Relaxed structures from a DFT study of a Si dangling bond (backed by one Ge, one O and one Si) near the interface of HfO2/SiO2 on Si0.75Ge0.25(001) strained to Si

They can include metastable forms and reference structures, such as a clean host or a free molecule. Learned potentials proposed many of the starting structures, and made any amorphous part.

A reaction's end (Ge22H5Hf33O130SSi100, net moment 1 μB), relaxed in HSE06:
291
Lattice="10.8885 0 0 0 10.8885 0 1.0626 -0.3853 38.1647" pbc="T T T"
O 2.842 2.748 0.103
Si 4.043 3.846 0.237
O 8.312 8.125 0.153
Si 9.475 9.258 0.213
Si 1.595 1.732 0.337
Si 1.996 7.054 0.296
Si 4.065 9.381 0.284
Si 7.202 6.974 0.411
Si 7.493 1.79 0.501
Si 9.129 3.552 0.501
Si 0.243 8.126 1.504
Ge 2.824 0.043 1.552
Si 8.508 0.038 1.639
Si 5.671 2.762 1.62
Si 3.063 5.496 1.637
Ge 5.58 8.169 1.634
Ge 8.296 5.376 1.741
Ge 0.059 2.736 1.767
Si 4.292 1.361 2.942
Ge 1.55 4.199 2.989
Si 9.808 6.775 2.959
Si 1.514 9.506 2.974
Ge 7.013 9.602 2.97
Si 6.908 4.078 3.14
Si 4.328 6.79 3.11
Si 9.759 1.276 3.178
Ge 2.924 2.724 4.348
Ge 8.398 8.144 4.338
Si 5.607 0.028 4.372
Si 8.34 2.698 4.424
Si 0.194 5.489 4.428
Si 2.907 8.184 4.366
Si 5.642 5.459 4.513
Si 0.252 10.825 4.467
Si 6.97 1.351 5.747
Si 1.562 6.831 5.74
Si 1.582 1.352 5.791
Si 4.25 4.089 5.776
Si 9.726 4.081 5.773
Si 7.036 6.818 5.812
Si 4.28 9.535 5.761
Si 9.734 9.502 5.766
Ge 8.349 -0.015 7.127
Si 0.202 2.713 7.141
Ge 5.602 2.7 7.134
Ge 11.062 8.12 7.149
Si 2.962 0.033 7.152
Ge 2.899 5.463 7.151
Si 8.396 5.457 7.158
Si 5.656 8.184 7.151
Si 9.734 1.353 8.508
Si 1.539 4.075 8.529
Ge 6.987 4.101 8.529
Si 4.321 6.803 8.521
Ge 1.563 9.543 8.507
Si 4.287 1.356 8.581
Si 9.71 6.783 8.581
Si 7.001 9.52 8.555
Si 5.683 0.014 9.927
Si 11.029 -0.034 9.873
Ge 8.349 2.679 9.931
Si 2.942 2.779 9.897
Si 11.082 5.413 9.909
Si 5.617 5.454 9.932
Ge 2.975 8.168 9.92
Si 8.357 8.17 9.93
Si 1.558 1.335 11.087
Si 1.535 6.808 11.245
Si 9.696 4.091 11.262
Si 6.982 6.808 11.263
Si 4.371 9.545 11.283
Si 9.684 9.541 11.335
Si 6.984 1.338 11.388
Si 4.287 4.121 11.351
Ge 2.95 0.077 12.512
Ge 11.033 2.573 12.471
Si 11.093 8.161 12.636
Si 5.65 2.738 12.748
Ge 8.327 5.455 12.668
Ge 5.7 8.174 12.729
Si 8.33 -0.033 12.782
Si 2.897 5.62 12.795
H 1.884 6.629 13.578
Ge 1.582 3.929 13.786
Si 1.657 9.53 13.877
Si 9.762 6.81 14.035
Si 4.314 1.303 14.055
Si 9.776 1.284 14.059
Si 7.004 4.079 14.151
Si 4.298 6.928 14.222
Ge 7.07 9.482 14.331
Si 10.964 5.128 15.087
Si 2.653 2.428 15.22
Si 0.549 0.119 15.286
Si 8.741 2.953 15.314
Si 3.302 8.794 15.381
Si 5.107 10.411 15.376
Si 5.892 5.74 15.451
Si 8.301 7.792 15.623
O 1.587 1.303 15.717
O 9.857 4.09 15.769
O 7.126 6.703 15.912
H 2.503 5.368 16.122
S 1.469 6.2 16.314
O 3.028 3.246 16.573
O 8.197 2.196 16.656
O 11.184 10.231 16.712
H 5.365 -0.014 16.769
O 5.134 5.384 16.854
O 2.595 8.855 16.891
O 8.953 8.057 17.109
Si 1.293 9.404 17.709
O 6.47 3.525 18.034
Si 2.584 3.338 18.129
Si 7.863 2.708 18.153
O 10.053 5.901 18.179
O 1.053 3.89 18.284
Si 5.316 4.628 18.264
Si 9.828 7.494 18.365
O 11.255 8.253 18.376
O 9.212 3.476 18.651
O 2.713 1.873 18.766
O 3.82 4.203 18.756
Si 10.504 4.473 18.822
O 1.89 10.282 18.922
O 7.458 1.496 19.116
O 5.94 5.544 19.445
Si 2.057 0.776 19.734
O 9.042 7.751 19.789
O 0.575 1.34 20.102
O 6.673 10.077 20.139
Si 7.536 0.551 20.411
O 10.708 4.718 20.393
O 9.135 0.28 20.599
Si 6.365 5.187 20.968
O 2.927 0.588 21.071
Si 10.383 1.055 21.238
O 7.806 4.541 21.265
Si 9.196 7.99 21.387
Hf 5.988 8.804 21.459
O 5.256 4.168 21.603
O 6.355 6.664 21.657
O 7.074 1.206 21.803
O 3.234 5.771 21.841
O 10.344 8.957 21.789
Hf 9.699 4.471 22.001
O 10.01 2.423 22.094
O 4.143 8.241 22.055
O 9.31 6.58 22.235
O 7.841 8.554 22.195
O 1.546 7.719 22.321
O 2.835 3.16 22.357
Si 3.87 4.382 22.37
O 11.026 0.289 22.514
Si 3.004 7.201 22.541
O 5.411 10.263 22.744
Hf 3.125 1.048 22.978
O 11.266 4.819 23.322
Hf 0.687 9.247 23.303
Hf 7.565 6.638 23.484
O 2.583 9.965 23.465
Hf 6.57 0.855 23.693
O 4.889 1.953 23.748
O 1.565 1.832 23.902
O 3.828 4.616 24.022
O 6.457 5.017 23.991
Hf 10.42 1.552 24.133
O 8.841 4.872 24.113
O 8.389 1.989 24.18
O 3.338 7.221 24.214
O 5.871 7.614 24.209
Hf 1.83 3.842 24.349
Hf 4.437 9.197 24.288
O 11.448 7.836 24.83
Hf 10.412 6.041 24.898
O 8.711 7.442 24.947
O 10.626 10.614 24.906
O 6.207 10.162 25.061
O 3.699 0.351 25.23
Hf 7.486 3.616 25.183
Hf 5.033 5.928 25.158
O 10.989 3.08 25.433
O 1.363 5.495 25.628
O 6.563 1.682 25.703
Hf 4.53 2.199 25.884
O 2.703 3.014 26.062
O 5.575 4.018 26.099
Hf 2.146 7.325 26.175
O 3.7 8.785 26.189
O 6.687 6.272 26.498
O 3.744 6.035 26.675
O 8.596 9.768 26.688
O 9.772 6 26.773
Hf 6.813 -0.243 26.922
Hf 8.288 7.583 26.947
O 1.445 0.776 27.021
O 1.271 9.124 27.039
Hf 10.515 10.427 26.957
O 7.975 3.757 27.078
Hf 3.008 10.476 27.075
O 9.917 1.457 27.205
Hf 0.926 2.714 27.327
O 4.683 0.895 27.515
O 6.493 8.822 27.726
Hf 6.5 4.918 28.064
O 1.934 6.905 28.234
O 9.965 7.936 28.185
O 7.253 1.138 28.351
O 10.375 3.914 28.368
Hf 8.863 2.498 28.544
O 2.231 3.787 28.485
O 4.899 3.674 28.628
Hf 3.366 5.471 28.655
O 8.013 6.175 28.713
Hf 9.945 5.858 28.911
O 5.207 6.393 29.012
O 2.762 9.72 29.036
O 10.612 10.328 29.036
Hf 0.822 8.51 29.141
Hf 5.588 1.879 29.368
O 0.913 1.867 29.522
O 7.288 3.463 29.575
Hf 5.76 8.331 29.555
O 5.397 10.481 29.814
O 3.722 1.505 30.062
O 11.055 6.934 30.275
O 9.259 1.869 30.432
Hf 2.349 2.968 30.365
O 2.889 5.102 30.54
O 7.371 8.211 30.538
Hf 10.885 0.483 30.746
Hf 3.602 10.363 30.686
O 9.533 4.644 30.919
O 0.894 9.353 31.048
O 4.403 8.477 31.058
O 5.847 2.489 31.409
Hf 7.921 3.234 31.563
O 1.939 0.84 31.763
O 1.056 3.681 31.824
Si 10.576 4.487 32.131
Si 7.707 8.403 32.102
O 3.503 3.381 32.224
O 7.066 4.917 32.246
Hf 11.154 7.858 32.304
O 9.873 0.09 32.439
O 2.391 7.207 32.423
O 9.165 7.841 32.361
O 7.459 9.946 32.482
Hf 2.509 5.181 32.617
Si 4.822 2.592 32.675
O 7.808 1.699 32.797
O 11.234 5.804 32.777
O 6.501 7.584 32.917
O 3.208 9.833 32.862
O 4.244 1.112 33.04
Si 8.405 0.24 33.087
O 4.727 5.947 33.104
Hf 4.05 7.946 33.124
Si 2.737 0.466 33.151
O 9.769 3.574 33.237
Si 6.374 5.935 33.252
O 5.421 3.302 34.014
O 11.181 8.703 34.099
O 1.912 0.773 34.465
O 2.436 5.189 34.577
O 8.259 0.052 34.708
O 7.182 5.835 34.664
Si 9.979 3.416 34.896
O 3.415 7.597 34.979
O 11.504 2.87 35.239
O 8.792 2.481 35.428
O 9.623 4.89 35.437
O 9.26 7.445 35.41
O 3.48 2.516 35.496
Si 5.105 2.773 35.538
Si 10.754 8.119 35.53
Si 1.949 1.94 35.598
Si 8.482 6.044 35.625
Si 2.44 6.436 35.599
Si 7.801 1.223 35.718
O 6.191 1.549 35.662
O 11.824 6.966 35.885
O 5.437 3.757 36.797
O 10.807 9.186 36.784
O 1.862 1.238 37.052
O 2.843 5.857 37.067
O 7.862 5.973 37.122
O 8.107 0.76 37.224
H 5.78 9.571 37.245
H 10.683 3.6 37.346
O 4.008 7.906 37.98
